Relaxed structures from a DFT study of the surface groups on hydroxylated rutile SnO2(110), with 4.7 terminal OH and 4.7 bridging OH per nm²

They can include metastable forms, forms that only their symmetry keeps from distorting, and reference structures, such as a clean host or a free molecule. Many lattices were held, and may come from another functional. Learned potentials proposed many of the starting structures, and made any amorphous part.

A slab (24 H, 108 O and 48 Sn atoms), relaxed in r2SCAN+rVV10 with the first 90 atoms held:
180
Lattice="11.7086 0 0 4.0184 10.9974 0 0 0 25" pbc="T T F"
H 0.828 0.143 4.753
H 3.453 1.976 4.756
H 6.062 3.806 4.75
H 8.692 5.643 4.753
H 11.317 7.475 4.757
H 13.927 9.304 4.751
O 2.922 1.295 5.194
O 5.537 3.125 5.194
O 8.164 4.962 5.194
O 10.786 6.794 5.195
O 13.402 8.622 5.195
O 4.319 10.459 5.194
H 6.565 1.755 5.443
H 9.187 3.588 5.442
H 11.807 5.422 5.444
H 2.718 7.256 5.445
H 5.341 9.089 5.444
H 7.963 10.921 5.443
O 7.095 1.01 5.857
O 9.716 2.843 5.857
O 12.337 4.676 5.859
O 3.249 6.51 5.858
O 5.871 8.343 5.858
O 8.492 10.176 5.858
O 9.669 0.12 6.99
O 12.29 1.953 6.991
O 3.202 3.786 6.992
O 5.824 5.619 6.99
O 8.445 7.452 6.991
O 11.066 9.284 6.992
Sn 2.659 1.777 7.142
Sn 5.279 3.61 7.142
Sn 7.901 5.443 7.141
Sn 10.522 7.275 7.142
Sn 13.143 9.109 7.142
Sn 4.056 10.942 7.142
Sn 8.5 1.793 7.215
Sn 11.122 3.626 7.216
Sn 2.034 5.459 7.216
Sn 4.655 7.292 7.215
Sn 7.277 9.125 7.215
Sn 9.898 10.958 7.216
O 4.719 1.633 7.388
O 7.339 3.466 7.385
O 9.961 5.299 7.388
O 12.582 7.132 7.388
O 3.494 8.965 7.385
O 6.116 10.798 7.387
O 7.262 0.776 8.495
O 9.883 2.609 8.495
O 12.504 4.442 8.496
O 3.417 6.274 8.495
O 6.038 8.107 8.495
O 8.659 9.94 8.496
O 11.658 0.071 9.199
O 2.571 1.904 9.2
O 5.192 3.738 9.199
O 7.813 5.571 9.199
O 10.434 7.403 9.2
O 13.056 9.236 9.2
Sn 1.314 0.911 10.497
O 5.114 1.058 10.462
Sn 3.936 2.744 10.497
O 7.735 2.891 10.462
Sn 6.556 4.577 10.497
O 10.356 4.724 10.463
Sn 9.178 6.41 10.497
O 12.977 6.557 10.463
Sn 11.799 8.243 10.497
O 3.89 8.39 10.463
Sn 14.42 10.076 10.498
O 6.511 10.223 10.464
O 9.226 0.759 10.607
Sn 7.173 0.904 10.552
O 11.847 2.592 10.607
Sn 9.794 2.737 10.552
O 2.76 4.425 10.607
Sn 12.415 4.57 10.552
O 5.381 6.258 10.608
Sn 3.328 6.403 10.552
O 8.002 8.091 10.608
Sn 5.949 8.236 10.552
O 10.623 9.924 10.607
Sn 8.57 10.069 10.553
O 2.657 1.782 11.804
O 5.278 3.615 11.804
O 7.899 5.448 11.804
O 10.52 7.28 11.805
O 13.141 9.114 11.805
O 4.054 10.947 11.804
O 7.121 0.977 12.603
O 9.743 2.81 12.604
O 12.364 4.642 12.603
O 3.277 6.475 12.603
O 5.898 8.309 12.604
O 8.519 10.142 12.603
O 9.643 0.163 13.798
O 12.264 1.995 13.797
O 3.176 3.83 13.798
O 5.798 5.661 13.798
O 8.419 7.494 13.797
O 11.039 9.328 13.798
Sn 5.845 0.012 13.913
Sn 11.697 0.016 13.858
Sn 8.467 1.842 13.914
Sn 2.607 1.852 13.859
Sn 5.229 3.685 13.859
Sn 11.089 3.676 13.914
Sn 7.852 5.515 13.859
Sn 13.708 5.511 13.913
Sn 4.622 7.341 13.914
Sn 10.471 7.35 13.859
Sn 7.244 9.174 13.914
Sn 13.092 9.183 13.859
O 4.667 1.697 13.952
O 7.288 3.529 13.953
O 9.911 5.362 13.953
O 12.53 7.196 13.954
O 3.443 9.027 13.953
O 6.065 10.861 13.953
O 7.213 0.845 15.217
O 9.835 2.677 15.217
O 12.457 4.511 15.217
O 3.368 6.343 15.217
O 5.99 8.176 15.217
O 8.611 10.01 15.217
O 11.603 0.151 15.921
O 2.516 1.985 15.922
O 5.136 3.817 15.922
O 7.758 5.65 15.921
O 10.379 7.483 15.922
O 13 9.316 15.922
O 5.062 1.122 17.027
O 7.685 2.953 17.026
O 10.305 4.785 17.026
O 12.925 6.621 17.027
O 3.84 8.452 17.026
O 6.46 10.284 17.026
Sn 1.281 0.96 17.207
Sn 3.9 2.796 17.209
Sn 6.524 4.626 17.207
Sn 9.145 6.459 17.207
Sn 11.763 8.295 17.209
Sn 14.388 10.125 17.207
Sn 7.121 0.978 17.279
Sn 9.745 2.808 17.279
Sn 12.364 4.644 17.279
Sn 3.276 6.477 17.279
Sn 5.9 8.307 17.279
Sn 8.519 10.143 17.278
O 9.199 0.801 17.442
O 11.821 2.635 17.441
O 2.732 4.469 17.443
O 5.354 6.3 17.442
O 7.976 8.134 17.442
O 10.595 9.968 17.444
O 2.687 1.741 18.57
O 5.309 3.575 18.57
O 7.931 5.407 18.569
O 10.551 7.24 18.57
O 13.173 9.074 18.57
O 4.086 10.906 18.569
H 3.222 0.991 18.979
H 5.842 2.824 18.979
H 8.464 4.656 18.978
H 11.085 6.49 18.979
H 13.706 8.322 18.979
H 4.619 10.155 18.978
O 6.854 1.469 19.232
O 9.477 3.301 19.232
O 12.097 5.135 19.232
O 3.01 6.968 19.232
O 5.632 8.799 19.232
O 8.253 10.634 19.232
H 6.325 0.788 19.672
H 8.948 2.62 19.673
H 11.568 4.454 19.672
H 2.48 6.287 19.673
H 5.102 8.118 19.672
H 7.723 9.953 19.672

A slab (24 H, 108 O and 48 Sn atoms), relaxed in rev-vdW-DF2 with the first 90 atoms held:
180
Lattice="11.7086 0 0 4.0184 10.9974 0 0 0 25" pbc="T T F"
H 0.828 0.143 4.753
H 3.453 1.976 4.756
H 6.062 3.806 4.75
H 8.692 5.643 4.753
H 11.317 7.475 4.757
H 13.927 9.304 4.751
O 2.922 1.295 5.194
O 5.537 3.125 5.194
O 8.164 4.962 5.194
O 10.786 6.794 5.195
O 13.402 8.622 5.195
O 4.319 10.459 5.194
H 6.565 1.755 5.443
H 9.187 3.588 5.442
H 11.807 5.422 5.444
H 2.718 7.256 5.445
H 5.341 9.089 5.444
H 7.963 10.921 5.443
O 7.095 1.01 5.857
O 9.716 2.843 5.857
O 12.337 4.676 5.859
O 3.249 6.51 5.858
O 5.871 8.343 5.858
O 8.492 10.176 5.858
O 9.669 0.12 6.99
O 12.29 1.953 6.991
O 3.202 3.786 6.992
O 5.824 5.619 6.99
O 8.445 7.452 6.991
O 11.066 9.284 6.992
Sn 2.659 1.777 7.142
Sn 5.279 3.61 7.142
Sn 7.901 5.443 7.141
Sn 10.522 7.275 7.142
Sn 13.143 9.109 7.142
Sn 4.056 10.942 7.142
Sn 8.5 1.793 7.215
Sn 11.122 3.626 7.216
Sn 2.034 5.459 7.216
Sn 4.655 7.292 7.215
Sn 7.277 9.125 7.215
Sn 9.898 10.958 7.216
O 4.719 1.633 7.388
O 7.339 3.466 7.385
O 9.961 5.299 7.388
O 12.582 7.132 7.388
O 3.494 8.965 7.385
O 6.116 10.798 7.387
O 7.262 0.776 8.495
O 9.883 2.609 8.495
O 12.504 4.442 8.496
O 3.417 6.274 8.495
O 6.038 8.107 8.495
O 8.659 9.94 8.496
O 11.658 0.071 9.199
O 2.571 1.904 9.2
O 5.192 3.738 9.199
O 7.813 5.571 9.199
O 10.434 7.403 9.2
O 13.056 9.236 9.2
Sn 1.314 0.911 10.497
O 5.114 1.058 10.462
Sn 3.936 2.744 10.497
O 7.735 2.891 10.462
Sn 6.556 4.577 10.497
O 10.356 4.724 10.463
Sn 9.178 6.41 10.497
O 12.977 6.557 10.463
Sn 11.799 8.243 10.497
O 3.89 8.39 10.463
Sn 14.42 10.076 10.498
O 6.511 10.223 10.464
O 9.226 0.759 10.607
Sn 7.173 0.904 10.552
O 11.847 2.592 10.607
Sn 9.794 2.737 10.552
O 2.76 4.425 10.607
Sn 12.415 4.57 10.552
O 5.381 6.258 10.608
Sn 3.328 6.403 10.552
O 8.002 8.091 10.608
Sn 5.949 8.236 10.552
O 10.623 9.924 10.607
Sn 8.57 10.069 10.553
O 2.657 1.782 11.804
O 5.278 3.615 11.804
O 7.899 5.448 11.804
O 10.52 7.28 11.805
O 13.141 9.114 11.805
O 4.054 10.947 11.804
O 7.104 1.002 12.624
O 9.726 2.834 12.625
O 12.347 4.668 12.625
O 3.259 6.5 12.625
O 5.881 8.333 12.625
O 8.502 10.166 12.625
O 9.631 0.178 13.794
O 12.254 2.012 13.794
O 3.166 3.844 13.794
O 5.786 5.677 13.793
O 8.409 7.51 13.794
O 11.029 9.342 13.794
Sn 11.683 0.035 13.883
Sn 2.597 1.867 13.883
Sn 8.456 1.86 13.95
Sn 5.218 3.7 13.883
Sn 11.077 3.693 13.95
Sn 7.838 5.534 13.883
Sn 4.611 7.358 13.949
Sn 10.461 7.365 13.884
Sn 7.233 9.191 13.95
Sn 13.081 9.199 13.884
Sn 5.836 0.026 13.95
O 4.655 1.714 14.008
O 7.276 3.548 14.008
O 9.897 5.38 14.008
Sn 13.699 5.524 13.95
O 12.519 7.213 14.008
O 3.431 9.046 14.008
O 6.052 10.879 14.008
O 7.213 0.846 15.269
O 9.835 2.678 15.268
O 12.456 4.512 15.269
O 3.368 6.346 15.269
O 5.989 8.178 15.268
O 8.61 10.011 15.269
O 11.567 0.202 15.97
O 2.481 2.034 15.97
O 5.101 3.867 15.97
O 7.722 5.701 15.969
O 10.344 7.534 15.97
O 12.964 9.365 15.97
O 5.04 1.153 17.065
O 7.662 2.986 17.063
O 10.282 4.818 17.062
O 12.903 6.652 17.064
O 3.817 8.484 17.063
O 6.437 10.316 17.062
Sn 1.256 0.997 17.273
Sn 3.875 2.832 17.277
Sn 6.497 4.663 17.273
Sn 9.119 6.496 17.273
Sn 11.738 8.331 17.277
Sn 14.361 10.162 17.273
Sn 7.097 1.013 17.351
Sn 9.72 2.843 17.351
Sn 12.339 4.678 17.351
Sn 3.252 6.511 17.351
Sn 5.875 8.341 17.351
Sn 8.494 10.177 17.352
O 11.794 2.672 17.549
O 5.327 6.338 17.55
O 7.949 8.171 17.55
O 9.172 0.839 17.55
O 2.705 4.507 17.552
O 10.569 10.006 17.552
O 2.662 1.777 18.657
O 5.284 3.611 18.657
O 7.906 5.442 18.656
O 10.526 7.275 18.657
O 13.148 9.109 18.658
O 4.06 10.941 18.656
H 3.21 1.007 19.061
H 5.831 2.841 19.061
H 8.452 4.672 19.06
H 11.072 6.504 19.061
H 13.694 8.339 19.062
H 4.606 10.172 19.061
O 6.817 1.533 19.322
O 9.44 3.365 19.322
O 12.057 5.196 19.322
O 2.973 7.032 19.322
O 5.594 8.864 19.321
O 8.211 10.695 19.323
H 6.289 0.839 19.77
H 8.907 2.674 19.767
H 11.524 4.503 19.765
H 2.444 6.339 19.77
H 5.063 8.171 19.768
H 7.681 10.001 19.767

A slab (24 H, 108 O and 48 Sn atoms), relaxed in PBEsol with the first 90 atoms held:
180
Lattice="11.7086 0 0 4.0184 10.9974 0 0 0 25" pbc="T T F"
H 0.828 0.143 4.753
H 3.453 1.976 4.756
H 6.062 3.806 4.75
H 8.692 5.643 4.753
H 11.317 7.475 4.757
H 13.927 9.304 4.751
O 2.922 1.295 5.194
O 5.537 3.125 5.194
O 8.164 4.962 5.194
O 10.786 6.794 5.195
O 13.402 8.622 5.195
O 4.319 10.459 5.194
H 6.565 1.755 5.443
H 9.187 3.588 5.442
H 11.807 5.422 5.444
H 2.718 7.256 5.445
H 5.341 9.089 5.444
H 7.963 10.921 5.443
O 7.095 1.01 5.857
O 9.716 2.843 5.857
O 12.337 4.676 5.859
O 3.249 6.51 5.858
O 5.871 8.343 5.858
O 8.492 10.176 5.858
O 9.669 0.12 6.99
O 12.29 1.953 6.991
O 3.202 3.786 6.992
O 5.824 5.619 6.99
O 8.445 7.452 6.991
O 11.066 9.284 6.992
Sn 2.659 1.777 7.142
Sn 5.279 3.61 7.142
Sn 7.901 5.443 7.141
Sn 10.522 7.275 7.142
Sn 13.143 9.109 7.142
Sn 4.056 10.942 7.142
Sn 8.5 1.793 7.215
Sn 11.122 3.626 7.216
Sn 2.034 5.459 7.216
Sn 4.655 7.292 7.215
Sn 7.277 9.125 7.215
Sn 9.898 10.958 7.216
O 4.719 1.633 7.388
O 7.339 3.466 7.385
O 9.961 5.299 7.388
O 12.582 7.132 7.388
O 3.494 8.965 7.385
O 6.116 10.798 7.387
O 7.262 0.776 8.495
O 9.883 2.609 8.495
O 12.504 4.442 8.496
O 3.417 6.274 8.495
O 6.038 8.107 8.495
O 8.659 9.94 8.496
O 11.658 0.071 9.199
O 2.571 1.904 9.2
O 5.192 3.738 9.199
O 7.813 5.571 9.199
O 10.434 7.403 9.2
O 13.056 9.236 9.2
Sn 1.314 0.911 10.497
O 5.114 1.058 10.462
Sn 3.936 2.744 10.497
O 7.735 2.891 10.462
Sn 6.556 4.577 10.497
O 10.356 4.724 10.463
Sn 9.178 6.41 10.497
O 12.977 6.557 10.463
Sn 11.799 8.243 10.497
O 3.89 8.39 10.463
Sn 14.42 10.076 10.498
O 6.511 10.223 10.464
O 9.226 0.759 10.607
Sn 7.173 0.904 10.552
O 11.847 2.592 10.607
Sn 9.794 2.737 10.552
O 2.76 4.425 10.607
Sn 12.415 4.57 10.552
O 5.381 6.258 10.608
Sn 3.328 6.403 10.552
O 8.002 8.091 10.608
Sn 5.949 8.236 10.552
O 10.623 9.924 10.607
Sn 8.57 10.069 10.553
O 2.657 1.782 11.804
O 5.278 3.615 11.804
O 7.899 5.448 11.804
O 10.52 7.28 11.805
O 13.141 9.114 11.805
O 4.054 10.947 11.804
O 7.114 0.987 12.613
O 9.736 2.82 12.613
O 12.357 4.653 12.614
O 3.27 6.486 12.613
O 5.891 8.319 12.614
O 8.512 10.152 12.614
O 9.642 0.165 13.794
O 12.262 1.997 13.794
O 3.174 3.832 13.793
O 5.797 5.664 13.794
O 8.417 7.496 13.794
O 11.038 9.33 13.794
Sn 5.843 0.016 13.926
Sn 11.694 0.021 13.872
Sn 8.465 1.846 13.926
Sn 2.604 1.857 13.872
Sn 5.225 3.69 13.873
Sn 11.087 3.679 13.926
Sn 7.848 5.52 13.872
Sn 13.706 5.514 13.927
Sn 4.62 7.345 13.926
Sn 10.468 7.355 13.873
Sn 7.242 9.178 13.926
Sn 13.089 9.189 13.873
O 4.663 1.704 13.98
O 7.284 3.535 13.979
O 9.907 5.368 13.979
O 12.526 7.202 13.979
O 3.439 9.034 13.979
O 6.062 10.867 13.979
O 7.221 0.834 15.233
O 9.842 2.668 15.233
O 12.464 4.5 15.233
O 3.377 6.332 15.233
O 5.997 8.167 15.233
O 8.619 9.999 15.233
O 11.587 0.176 15.946
O 2.499 2.01 15.947
O 5.119 3.842 15.947
O 7.741 5.675 15.946
O 10.362 7.509 15.947
O 12.982 9.341 15.947
O 5.063 1.121 17.025
O 7.682 2.955 17.027
O 10.305 4.789 17.028
O 12.926 6.619 17.026
O 3.837 8.454 17.027
O 6.46 10.288 17.028
Sn 1.276 0.97 17.244
Sn 3.898 2.8 17.245
Sn 6.517 4.636 17.243
Sn 9.139 6.469 17.244
Sn 11.762 8.299 17.245
Sn 14.381 10.134 17.243
Sn 7.118 0.984 17.3
Sn 9.736 2.82 17.301
Sn 12.36 4.65 17.3
Sn 3.272 6.483 17.3
Sn 5.891 8.319 17.302
Sn 8.515 10.149 17.3
O 9.189 0.817 17.516
O 11.809 2.649 17.516
O 2.724 4.481 17.515
O 5.344 6.316 17.516
O 7.964 8.149 17.516
O 10.587 9.98 17.515
O 2.697 1.729 18.602
O 5.318 3.563 18.602
O 7.938 5.397 18.601
O 10.561 7.228 18.602
O 13.182 9.061 18.602
O 4.093 10.896 18.601
H 3.26 0.934 18.981
H 5.882 2.768 18.98
H 8.501 4.602 18.981
H 11.123 6.433 18.981
H 13.746 8.267 18.98
H 4.656 10.101 18.982
O 6.807 1.527 19.257
O 9.429 3.362 19.259
O 12.053 5.195 19.257
O 2.962 7.026 19.257
O 5.584 8.861 19.259
O 8.209 10.694 19.257
H 6.256 0.841 19.689
H 8.879 2.676 19.693
H 11.504 4.509 19.693
H 2.412 6.34 19.69
H 5.032 8.176 19.693
H 7.66 10.009 19.693
